Relaxed structures: amorphous SiO2/HfO2 with an oxide layer of 75% Ti and 25% Ra

Each slab has the added oxide between SiO2 below and HfO2 above. Learned potentials melted, quenched and relaxed it. DFT then relaxed only its middle, for up to 12 steps.

A slab (Hf24O110Ra2Si24Ti6), relaxed in r2SCAN:
166
Lattice="10.5 0 0 0 10.5 0 0 0 29" pbc="T T F"
O 9.739 0.756 5.069
O 1.187 9.284 5.198
O 9.006 8.667 5.397
O 8.738 3.546 5.496
O 8.251 6.157 5.48
Si 10.173 9.781 5.655
O 3.973 8.956 5.798
O 6.047 0.08 5.914
O 2.245 6.961 5.855
Si 9.345 2.083 5.979
O 5.645 2.652 6.005
O 3.972 4.904 6.005
O 6.487 8.022 6.067
Si 2.411 8.58 6.07
Si 8.047 7.609 6.194
Si 8.325 4.835 6.417
O 3.032 2.526 6.523
Si 5.438 9.182 6.473
O 0.265 2.458 6.645
Si 4.377 3.445 6.637
Si 6.451 1.424 6.717
O 8.058 1.578 6.84
Si 2.793 5.747 6.784
Si 1.647 2.975 7.278
O 1.712 4.614 7.256
O 6.914 4.845 7.264
O 10.213 9.863 7.276
O 9.506 5.06 7.53
O 2.159 9.079 7.606
O 8.411 7.379 7.803
O 3.34 6.514 8.096
O 5.422 9.258 8.116
O 4.755 3.789 8.197
O 0.404 7.352 8.199
Si 0.667 8.96 8.22
O 5.941 1.275 8.25
Si 9.608 6.411 8.428
Si 6.05 4.673 8.645
O 1.731 2.239 8.707
Si 5.23 0.084 9.071
O 3.686 0.514 9.339
O 5.546 6.058 9.323
Si 3.973 6.431 9.569
O 0.534 9.463 9.716
O 6.86 3.85 9.758
Si 2.661 1.647 9.901
O 9.575 5.901 9.954
O 3.779 7.803 10.399
O 3.234 5.307 10.465
O 5.983 10.425 10.488
O 3.482 2.74 10.748
O 1.651 0.985 10.962
Si 0.943 10.057 11.148
Si 6.754 3.972 11.365
Si 3.618 4.146 11.526
Si 9.401 5.585 11.53
O 7.91 5.012 11.807
O 5.224 4.301 11.863
Si 3.399 8.317 11.892
O 1.984 9.062 11.887
O 7.248 2.591 12.017
O 10.134 10.217 12.035
Si 5.97 10.101 12.069
O 0.015 4.586 12.183
O 9.357 7.049 12.259
O 4.625 9.26 12.379
O 7.412 9.424 12.44
O 6.275 7.007 12.512
O 2.586 4.248 12.782
Ti 7.845 7.688 13.048
O 5.78 0.833 13.107
O 3.36 7.249 13.113
Si 6.889 1.967 13.459
Si 1.084 4.323 13.451
Hf 9.448 10.355 13.829
Ti 5.068 7.093 13.877
O 8.206 1.306 14.11
O 0.852 3.025 14.403
O 0.716 5.602 14.432
O 6.305 2.976 14.547
O 7.886 6.314 14.512
O 8.717 8.68 14.589
O 5.074 5.566 14.707
O 0.556 0.108 14.884
O 5.904 8.353 14.964
Ti 9.527 5.747 15.221
Hf 6.671 4.663 15.573
O 8.8 4.281 15.773
Hf 0.757 1.77 16.021
Ra 2.29 8.82 16.139
Hf 7.523 7.999 16.181
O 2.523 1.072 16.583
O 9.336 6.883 16.678
O 9.483 1.133 16.823
O 6.524 6.452 16.807
Ra 6.01 1.163 16.947
O 5.993 3.948 17.203
O 7.543 9.177 17.751
O 0.803 2.226 18.148
O 4.01 7.073 18.247
O 3.914 9.817 18.159
O 0.89 4.965 18.336
O 1.062 7.407 18.268
O 0.81 10.195 18.368
O 3.854 4.667 18.536
Hf 5.71 5.636 18.458
O 7.908 5.119 18.576
Hf 9.715 6.09 18.581
Hf 2.625 0.894 18.668
Ti 9.62 1.08 18.651
O 7.786 1.846 18.742
O 4.456 1.998 18.896
Ti 2.486 6.179 18.948
O 6.147 7.38 19.642
O 9.391 7.633 19.75
Hf 4.301 8.64 19.724
Hf 0.82 3.52 19.809
Hf 7.919 3.511 19.816
Hf 0.75 8.787 19.777
Hf 7.596 8.838 19.776
Ti 4.037 3.414 19.898
O 9.69 2.352 20.076
O 9.37 10.134 20.097
O 2.433 2.341 20.159
O 5.928 4.337 20.164
O 2.529 7.508 20.233
O 9.623 4.83 20.299
O 5.962 9.923 20.258
O 2.513 10.038 20.29
O 2.409 4.861 20.38
O 0.714 3.612 21.935
O 4.239 3.612 21.937
O 7.727 3.61 21.94
O 0.729 8.862 21.933
O 4.249 8.864 21.93
O 7.739 8.861 21.935
O 0.73 0.89 22.126
O 4.234 0.891 22.124
O 7.733 0.891 22.133
O 0.731 6.138 22.133
O 4.237 6.139 22.134
O 7.733 6.14 22.139
Hf 2.481 5.031 22.417
Hf 5.984 5.026 22.426
Hf 9.479 5.025 22.424
Hf 2.483 10.281 22.41
Hf 5.985 10.277 22.414
Hf 9.48 10.276 22.416
Hf 0.726 2.363 23.518
Hf 4.231 2.362 23.518
Hf 7.729 2.363 23.526
Hf 0.735 7.615 23.519
Hf 4.24 7.617 23.518
Hf 7.737 7.617 23.525
O 2.48 1.222 23.936
O 5.976 1.216 23.941
O 9.481 1.217 23.943
O 2.473 3.661 23.885
O 5.978 3.659 23.903
O 9.472 3.66 23.901
O 2.486 6.475 23.942
O 5.984 6.471 23.95
O 9.488 6.469 23.947
O 2.49 8.915 23.882
O 5.99 8.913 23.893
O 9.485 8.912 23.896

A slab (Hf24O110Ra2Si24Ti6), relaxed in r2SCAN:
166
Lattice="10.5 0 0 0 10.5 0 0 0 29" pbc="T T F"
O 8.508 2.124 5.243
O 0.157 7.94 5.211
O 2.84 7.321 5.293
O 8 7.351 5.254
O 0.565 1.267 5.398
O 2.162 9.77 5.407
O 5.884 2.443 5.483
O 5.411 6.386 5.458
O 3.276 1.653 5.614
O 7.429 4.682 5.612
O 9.048 9.944 5.609
Si 1.643 8.293 5.79
Si 9.534 1 5.876
Si 7.337 3.072 5.917
Si 6.974 6.236 5.93
Si 9.2 8.319 5.86
Si 1.981 0.748 6.023
Si 3.934 6.487 6.153
Si 4.66 1.943 6.433
O 3.195 5.057 6.378
O 4.979 0.571 7.248
O 1.437 8.235 7.387
O 9.583 1.3 7.48
O 7.467 2.858 7.525
O 4.41 3.12 7.522
O 7.012 6.582 7.531
O 9.196 7.953 7.463
O 4.149 7.168 7.594
O 1.915 0.639 7.668
Si 3.121 4.091 7.666
O 1.792 3.168 7.798
O 7.395 0.229 8.095
Si 8.22 1.629 8.283
Si 5.835 0.018 8.501
Si 8.152 7.243 8.491
O 5.733 8.918 8.55
Si 1.863 1.843 8.76
Si 4.458 8.049 8.882
Si 1.753 8.345 8.945
O 3.346 4.774 9.117
O 3.206 9.05 9.153
O 8.709 5.943 9.358
O 1.89 6.837 9.51
O 3.224 1.933 9.609
O 7.931 8.331 9.675
O 8.257 2.084 9.815
O 0.728 1.784 9.92
O 0.678 9.106 9.873
O 5.367 0.504 9.959
Si 3.175 6.029 10.092
O 4.524 6.965 10.076
O 5.688 3 10.23
Si 4.57 1.861 10.443
Si 7.182 2.709 10.898
Si 8.56 5.501 10.923
O 7.654 4.215 11.247
Si 8.03 8.325 11.299
O 10.02 5.14 11.547
Si 0.518 9.125 11.49
Si 0.718 1.739 11.556
O 2.874 5.722 11.63
O 7.926 6.761 11.744
O 9.464 8.9 11.843
O 0.864 0.153 11.998
O 4.279 1.526 11.988
O 6.954 9.28 11.959
O 7.006 1.627 12.062
O 1.402 7.963 12.223
O 9.917 2.401 12.263
O 1.782 2.794 12.262
Ti 5.723 0.078 12.456
O 4.298 9.388 12.527
Si 2.133 6.574 12.806
Ti 0.066 4.145 12.948
Ti 3.25 2.351 13.486
O 1.239 5.432 13.517
O 4.336 3.551 13.943
O 3.176 7.138 13.887
Ti 3.371 9.069 14.049
O 2.965 0.526 14.138
O 6.03 0.296 14.156
Ra 8.796 0.744 14.182
O 9.452 4.289 14.426
O 2.035 2.676 15.077
O 1.534 9.193 15.145
Ra 5.005 5.649 15.373
O 4.53 8.951 15.352
O 7.582 9.065 15.698
O 10.46 6.625 15.845
Hf 2.049 0.619 15.974
Ti 9.543 5.149 16.051
Hf 5.813 10.437 16.138
O 7.165 1.519 16.182
O 0.129 1.153 16.346
O 7.907 6.282 16.438
Si 2.068 3.518 16.467
O 4.109 0.967 16.581
Hf 0.833 8.204 16.742
O 0.639 4.168 16.757
O 3.454 4.154 16.872
Ti 7.735 8.019 17.067
O 2.088 2.255 17.646
O 8.928 3.822 17.648
O 1.885 9.822 17.572
O 2.161 7.169 17.672
O 9.439 8.659 17.723
O 6.045 8.896 17.687
O 5.797 3.735 17.79
Hf 7.369 2.429 17.922
Hf 0.012 2.248 18.161
Hf 4.187 2.398 18.204
O 5.984 1.04 18.47
O 8.784 1.095 18.564
O 7.437 6.027 19.253
O 3.821 0.715 19.428
O 0.348 5.978 19.402
O 4.06 5.965 19.387
Hf 5.519 9.825 19.427
Hf 9.384 9.875 19.432
O 0.522 0.732 19.481
Hf 5.742 4.928 19.503
Hf 9.171 4.942 19.51
Hf 2.234 6.679 19.548
Hf 2.196 10.141 19.5
O 0.056 3.363 19.826
O 4.236 3.357 19.918
O 7.443 3.458 19.914
O 0.649 8.659 19.927
O 3.764 8.655 19.896
O 7.483 9.184 19.886
O 2.206 4.709 21.565
O 5.703 4.716 21.562
O 9.204 4.71 21.56
O 2.207 9.958 21.564
O 5.704 9.965 21.56
O 9.201 9.961 21.561
O 2.204 2.18 21.756
O 5.703 2.188 21.755
O 9.205 2.183 21.756
O 2.203 7.43 21.758
O 5.704 7.438 21.761
O 9.204 7.433 21.751
Hf 0.455 3.297 22.046
Hf 3.953 3.301 22.046
Hf 7.454 3.302 22.043
Hf 0.454 8.547 22.043
Hf 3.952 8.55 22.048
Hf 7.454 8.552 22.044
Hf 2.203 0.711 23.148
Hf 5.703 0.715 23.145
Hf 9.202 0.712 23.146
Hf 2.203 5.961 23.149
Hf 5.703 5.964 23.149
Hf 9.203 5.963 23.143
O 0.453 4.667 23.517
O 3.955 4.669 23.521
O 7.454 4.669 23.517
O 0.452 9.917 23.515
O 3.955 9.919 23.521
O 7.454 9.919 23.519
O 0.453 1.859 23.575
O 3.953 1.86 23.572
O 7.452 1.862 23.57
O 0.451 7.11 23.572
O 3.951 7.11 23.576
O 7.456 7.112 23.571

A slab (Hf24O110Ra2Si24Ti6), relaxed in r2SCAN:
166
Lattice="10.5 0 0 0 10.5 0 0 0 30" pbc="T T F"
O 2.934 7.616 5.45
O 2.021 5.082 5.604
O 2.283 10.496 5.818
O 10.009 3.853 5.969
O 4.697 5.555 6.008
Si 3.159 6.142 6.134
O 1.854 2.555 6.223
O 7.084 4.106 6.224
Si 2.674 8.983 6.332
Si 1.091 3.98 6.402
O 6.705 0.15 6.582
Si 2.622 1.268 6.802
O 4.266 1.364 6.79
Si 8.585 3.684 6.815
O 9.384 10.019 6.779
Si 6.032 5.204 6.898
O 4.204 9.258 6.909
Si 5.177 0.056 7.189
O 8.49 2.088 7.159
O 6.965 6.523 7.152
O 1.292 8.655 7.163
Si 8.154 0.487 7.31
O 9.471 7.399 7.382
Si 10.236 8.835 7.575
O 2.877 6.383 7.721
O 1.141 4.42 7.968
O 8.774 4.814 7.996
Si 8.352 6.4 8.014
O 2.164 1.002 8.362
O 5.543 4.683 8.372
Si 2.068 5.465 8.784
O 5.476 10.496 8.752
O 8.065 0.122 8.888
O 10.206 9.215 9.155
O 8.225 6.834 9.558
O 3.247 4.805 9.66
Si 4.845 5.001 9.805
O 1.046 6.176 9.781
Si 2.317 1.383 9.916
Si 9.119 10.084 9.971
O 3.888 1.726 10.1
Si 5.22 0.773 10.185
O 1.2 2.504 10.331
O 5.286 6.456 10.431
O 6.533 1.643 10.482
O 2.037 0.059 10.784
O 9.887 0.731 10.761
O 8.913 3.085 10.977
O 5.242 3.973 10.974
Si 8.577 7.443 11.003
O 8.412 9.061 11.003
Si 10.293 2.256 11.148
Si 1.075 6.676 11.312
O 1.962 8.02 11.279
O 5.04 10.381 11.533
O 10.024 7.057 11.622
Ti 7.485 2.239 11.889
Si 5.835 6.787 11.944
Si 1.83 9.474 11.923
O 7.458 6.865 12.007
O 1.784 5.657 12.339
O 5.155 8.086 12.54
Si 5.138 4.094 12.601
O 0.145 2.442 12.719
O 8.122 0.911 12.858
O 0.599 9.637 12.926
Si 4.721 9.582 12.909
O 6.321 3.099 13.046
O 5.466 5.627 12.987
O 3.058 9.626 13.028
O 3.639 3.936 13.2
O 9.665 4.982 13.159
Si 2.464 4.982 13.683
Si 10.339 3.66 13.767
O 8.856 8.257 14.123
Hf 9.232 10.221 14.078
Ti 9.089 6.442 14.243
O 1.335 3.99 14.34
O 5.232 9.963 14.368
Ti 1.783 9.918 14.697
O 2.784 6.075 14.807
O 7.629 5.594 14.895
O 0.38 0.449 14.997
O 9.458 3.126 15.018
O 2.974 0.561 15.453
O 10.236 6.211 15.611
O 6.497 2.882 15.742
Ti 7.871 3.915 15.729
O 1.616 8.483 15.699
O 8.555 0.256 15.79
Ti 4.566 10.392 16.163
Hf 1.516 6.561 16.39
Ra 1.176 2.42 16.656
Ra 5.961 6.769 16.654
O 6.103 0.524 16.82
O 4.172 8.873 17.045
O 4.796 4.303 17.278
O 2.127 4.917 17.314
O 7.761 4.431 17.437
Hf 7.98 0.175 17.626
O 4.038 1.327 17.742
Hf 5.769 2.543 17.666
O 7.559 8.739 17.783
O 1.764 7.258 18.385
O 7.39 1.861 18.565
Hf 3.532 4.673 18.74
O 10.055 3.385 18.781
O 9.789 6.415 18.906
Hf 3.313 8.47 18.91
O 9.503 10.093 18.939
O 2.3 2.877 19.025
O 4.394 6.562 18.993
O 2.17 10.181 19.091
Hf 8.634 4.744 19.261
O 7.26 6.488 19.296
Hf 8.643 8.123 19.337
Ti 3.171 1.256 19.383
O 4.959 3.323 19.637
O 5.04 9.003 19.912
Hf 0.905 6.6 20.305
Hf 0.681 3.185 20.399
O 2.187 4.905 20.511
Hf 5.774 7.088 20.504
O 10.401 8.308 20.524
Hf 0.289 10.319 20.582
O 4.276 0.992 20.811
O 1.74 1.391 20.812
O 2.688 7.875 20.785
O 7.421 8.757 20.849
O 7.494 4.166 20.871
O 10.025 4.889 20.949
O 9.74 1.49 21.016
Hf 5.708 3.433 21.529
O 4.816 5.444 21.6
Hf 5.688 10.12 21.624
O 6.596 1.619 21.859
O 7.178 6.579 22.067
O 5.168 8.096 22.282
O 1.641 9.905 22.28
O 1.277 3.26 22.406
O 1.495 6.52 22.42
O 9.652 9.88 22.404
Hf 2.853 1.268 22.542
Hf 8.459 1.125 22.695
O 3.901 3.087 22.695
Hf 2.795 4.881 22.72
Hf 8.492 4.948 22.66
O 9.538 6.738 22.658
Hf 3.084 8.305 22.729
O 9.147 3.044 22.899
O 4.08 10.229 22.967
Hf 8.154 8.248 23.065
O 7.151 10.041 23.063
O 6.582 4.461 23.44
Hf 5.709 6.325 23.519
O 3.714 6.471 23.78
Hf 0.46 9.978 23.993
Hf 0.284 3.093 24.1
Hf 0.398 6.631 24.119
O 1.672 1.31 24.205
O 9.668 1.128 24.387
O 1.664 4.735 24.428
O 9.688 4.919 24.44
O 1.753 8.356 24.359
O 6.984 7.451 24.47
O 9.726 8.388 24.544

A slab (Hf24O110Ra2Si24Ti6), relaxed in r2SCAN:
166
Lattice="10.5 0 0 0 10.5 0 0 0 29" pbc="T T F"
O 0.076 7.246 5.036
O 2.615 6.814 5.212
O 3.907 4.44 5.616
O 7.717 6.801 5.565
O 5.443 2.107 5.702
O 1.752 9.341 5.678
O 6.523 4.466 5.753
Si 1.427 7.761 5.787
O 3.986 0.092 5.862
O 5.176 6.732 5.854
Si 3.738 6.014 6.044
Si 9.23 7.217 5.965
O 6.92 10.473 6.048
Si 5.208 3.607 6.179
O 9.103 8.836 6.151
Si 6.545 5.991 6.321
Si 5.449 0.635 6.382
Si 2.524 10.424 6.609
O 1.488 1.186 6.835
Si 8.323 10.082 6.819
O 9.348 0.839 7.021
O 10.342 3.313 7.049
O 9.539 5.99 7.009
O 1.266 7.563 7.404
Si 0.108 1.765 7.53
O 3.376 6.123 7.629
O 5.057 3.62 7.796
Si 10.142 4.735 7.83
O 5.37 0.556 8.001
O 6.45 5.825 7.972
O 2.964 9.984 8.128
O 7.96 9.428 8.245
O 1.083 5.178 8.44
Si 2.001 6.512 8.4
Si 5.653 4.68 8.859
Si 4.172 0.146 9.007
O 0.68 1.946 9.011
O 9.122 4.577 9.047
O 6.774 3.725 9.598
O 3.257 1.264 9.845
O 2.269 7.226 9.82
Si 8.437 9.602 9.798
O 4.581 5.066 10.001
O 4.744 9.489 9.985
O 9.274 0.487 10.078
Si 1.877 2.111 10.088
O 2.367 3.63 10.307
Si 8.15 4.241 10.268
O 9.345 8.374 10.376
O 7.17 9.805 10.724
O 9.039 3.049 11.054
Si 3.516 4.5 11.097
Si 9.655 1.527 11.235
Si 5.792 9.123 11.194
O 0.789 1.8 11.346
O 7.692 5.368 11.29
O 0.287 5.201 11.436
Si 2.332 7.274 11.453
O 6.087 7.621 11.692
O 2.946 5.819 11.859
Si 9.815 8.085 11.919
O 0.879 7.748 12.018
O 4.111 3.422 12.164
O 3.229 8.453 12.151
Ti 0.126 3.879 12.366
O 5.353 10.095 12.429
Ti 7.285 6.497 12.731
O 9.035 6.953 12.747
O 9.214 1.316 12.766
O 3.013 0.97 12.934
O 9.48 9.365 12.858
Si 3.164 2.591 13.222
O 1.718 3.323 13.221
Ti 3.814 9.833 13.216
Si 8.924 0.08 13.817
O 9.703 4.282 13.926
O 7.214 5.168 13.988
O 7.354 0.155 14.291
O 7.135 7.852 14.341
O 3.702 2.649 14.709
Si 8.338 4.361 14.833
O 4.484 9.371 14.91
O 9.836 0.113 15.127
O 7.984 2.808 15.146
O 2.572 7.255 15.202
Ra 10.407 7.812 15.482
Ti 6.369 8.904 15.456
Ra 0.59 2.449 15.661
Ti 7.236 1.321 15.942
O 5.472 4.742 16.211
O 8.811 5.044 16.233
O 5.604 1.661 16.285
Ti 3.478 8.188 16.254
Hf 4.237 3.241 16.472
O 2.475 4.26 16.546
O 5.463 7.707 16.58
O 2.083 9.415 16.667
O 7.529 9.92 16.675
O 7.922 1.82 17.747
Hf 5.622 5.867 17.743
O 3.291 1.807 17.834
O 7.537 6.741 17.935
O 3.473 6.8 17.878
O 0.204 3.843 17.967
O 0.351 6.385 18.019
O 0.301 0.917 18.174
Hf 2.013 5.093 18.228
Hf 2.303 0.034 18.307
Hf 8.738 0.009 18.317
Hf 8.978 5.135 18.26
O 4.235 4.303 18.562
O 6.985 4.386 18.62
O 9.518 8.698 18.627
O 4.058 9.528 18.601
O 7.246 9.744 19.373
Hf 0.271 2.525 19.541
Hf 3.699 2.66 19.644
Hf 7.381 2.655 19.558
Hf 0.356 7.63 19.624
Hf 3.646 7.922 19.592
Hf 7.465 7.86 19.582
O 1.786 9.015 19.596
O 1.954 3.777 19.772
O 9.109 3.77 19.831
O 5.552 6.981 19.846
O 5.551 1.862 20.033
O 9.007 1.238 20.075
O 2.121 1.272 20.115
O 2.09 6.492 20.086
O 9.068 6.551 20.101
O 0.311 7.778 21.735
O 3.794 7.779 21.737
O 7.305 7.773 21.733
O 0.308 2.531 21.755
O 3.799 2.531 21.754
O 7.305 2.526 21.752
O 0.309 0.003 21.937
O 3.805 0.003 21.937
O 0.306 5.249 21.947
O 3.806 5.25 21.947
O 7.306 5.244 21.938
O 7.306 10.499 21.931
Hf 2.057 1.122 22.235
Hf 5.557 1.116 22.23
Hf 9.058 1.116 22.23
Hf 2.056 6.366 22.226
Hf 5.557 6.361 22.221
Hf 9.056 6.36 22.221
Hf 0.306 3.779 23.342
Hf 3.806 3.78 23.341
Hf 7.306 3.777 23.338
Hf 0.308 9.026 23.322
Hf 3.805 9.028 23.323
Hf 7.307 9.025 23.317
O 2.055 2.484 23.717
O 5.557 2.481 23.707
O 9.056 2.479 23.71
O 2.055 7.734 23.701
O 5.555 7.732 23.688
O 9.058 7.729 23.689
O 5.559 10.172 23.749
O 9.055 10.169 23.747
O 2.056 4.928 23.76
O 5.559 4.926 23.76
O 9.053 4.924 23.759
O 2.057 10.176 23.754

A slab (Hf24O110Ra2Si24Ti6), relaxed in r2SCAN:
166
Lattice="10.5 0 0 0 10.5 0 0 0 29" pbc="T T F"
O 3.287 2.171 5.141
O 3.533 9.895 5.085
O 1.272 0.677 5.174
O 3.229 7.18 5.434
O 9.991 2.781 5.528
Si 2.821 0.724 5.688
O 2.45 4.68 5.651
O 5.011 3.895 5.828
O 9.232 0.253 5.877
Si 0.002 1.269 5.935
O 7.404 2.807 5.984
Si 3.462 3.5 6.048
Si 3.416 8.642 6.115
Si 2.376 6.126 6.346
Si 8.826 3.444 6.455
O 0.836 6.633 6.508
O 8.62 5.064 6.554
Si 6.089 3.212 6.832
O 1.993 8.897 6.911
O 4.726 8.61 7.048
O 7.237 9.408 7.002
O 6.768 6.92 7.248
Si 8.752 9.887 7.176
O 3.221 0.674 7.294
O 9.786 8.64 7.349
Si 0.744 7.982 7.438
O 0.48 1.343 7.494
O 3.233 3.182 7.647
O 5.498 1.942 7.654
Si 7.53 5.58 7.67
Si 6.188 8.374 7.666
O 6.457 4.384 7.883
O 3.021 6.167 7.861
O 9.069 2.975 7.997
Si 3.953 1.817 8.196
O 8.807 0.345 8.496
Si 9.789 1.639 8.555
O 1.089 7.488 8.97
O 8.098 5.823 9.149
Si 2.407 6.573 9.291
O 6.241 8.542 9.269
O 3.876 1.78 9.802
O 10.328 1.862 10.023
O 2.15 5.208 10.132
O 3.482 7.432 10.135
O 10.117 4.881 10.258
O 5.784 0.293 10.488
Si 8.533 5.019 10.459
O 7.954 3.523 10.743
Si 6.337 9.289 10.699
Si 4.863 1.475 11.076
Si 0.945 4.785 11.11
O 1.756 0.846 11.417
O 7.782 9.36 11.377
Si 0.507 1.833 11.472
O 5.635 2.816 11.579
Si 3.793 7.977 11.613
O 8.158 5.937 11.739
O 5.322 8.467 11.713
O 1.053 3.332 11.808
Si 7.217 2.846 12.044
O 2.79 9.144 12.025
O 0.9 5.875 12.319
O 4.095 0.916 12.403
Si 2.664 0.156 12.537
O 7.527 1.343 12.463
O 10.041 1.245 12.593
Ti 8.754 10.369 12.612
O 3.428 6.845 12.74
O 9.972 8.876 12.832
Si 7.693 5.522 13.235
O 7.649 3.87 13.284
Si 2.064 6.149 13.386
O 6.158 5.968 13.481
O 2.833 4.806 13.864
O 2.163 0.173 14.075
Ti 4.619 5.435 14.303
O 8.713 6.207 14.306
O 8.338 9.929 14.379
Hf 9.593 8.104 14.514
O 1.323 6.914 14.638
O 4.904 3.978 15.357
O 4.321 6.831 15.368
Ra 10.385 3.819 15.735
O 0.196 9.254 15.712
Ti 1.579 0.026 15.816
O 10.472 1.173 15.888
Ra 5.483 9.419 15.868
Ti 9.043 0.055 16.151
O 2.728 1.731 16.274
Ti 3.482 3.439 16.37
Hf 2.539 6.884 16.41
O 8.276 8.613 16.36
O 2.743 9.049 16.362
O 7.683 1.234 16.537
O 2.401 4.893 16.465
O 1.315 7.342 17.941
O 4.099 3.154 18.049
O 3.918 7.26 18.028
O 1.385 0.013 18.064
O 1.276 3.102 18.058
O 9.149 10.4 18.133
O 9.195 3.614 18.194
O 3.965 0.019 18.259
O 6.777 3.712 18.255
O 9.225 6.589 18.274
Hf 8.144 8.372 18.326
Hf 7.978 1.974 18.402
O 6.75 6.826 18.462
Hf 2.562 1.689 18.562
Hf 2.659 8.868 18.574
O 6.486 9.439 18.708
Ti 7.844 5.206 18.899
O 6.432 1.651 19.642
Hf 0.172 3.481 19.698
Hf 5.284 3.495 19.711
Hf 5.069 6.758 19.666
Hf 0.207 6.864 19.693
Hf 0.018 10.456 19.728
Hf 5.244 0.021 19.77
O 1.147 5.196 19.889
O 1.254 8.764 20.033
O 1.221 1.607 20.105
O 9.169 1.675 20.097
O 4.003 5.143 20.11
O 9.171 8.658 20.118
O 3.938 1.76 20.201
O 6.486 5.167 20.191
O 4.102 8.662 20.174
O 9.122 5.105 20.262
O 5.095 3.422 21.837
O 5.096 6.924 21.834
O 5.094 10.425 21.837
O 10.348 3.417 21.854
O 10.347 6.919 21.854
O 10.346 10.415 21.851
O 2.57 3.422 22.035
O 7.821 3.425 22.042
O 2.567 6.922 22.031
O 7.824 6.927 22.043
O 2.567 10.419 22.032
O 7.82 10.428 22.044
Hf 3.687 1.672 22.318
Hf 8.938 1.675 22.338
Hf 3.686 5.174 22.318
Hf 8.938 5.175 22.338
Hf 3.686 8.672 22.316
Hf 8.938 8.678 22.337
Hf 1.107 3.419 23.433
Hf 6.348 3.426 23.425
Hf 1.106 6.92 23.433
Hf 6.348 6.927 23.422
Hf 1.105 10.418 23.431
Hf 6.346 10.427 23.426
O 5.057 1.679 23.794
O 10.315 1.669 23.807
O 5.055 5.179 23.792
O 10.31 5.167 23.811
O 5.055 8.676 23.79
O 10.311 8.675 23.81
O 2.257 1.668 23.85
O 7.498 1.678 23.86
O 2.253 5.173 23.85
O 7.495 5.177 23.855
O 2.255 8.667 23.85
O 7.495 8.678 23.856
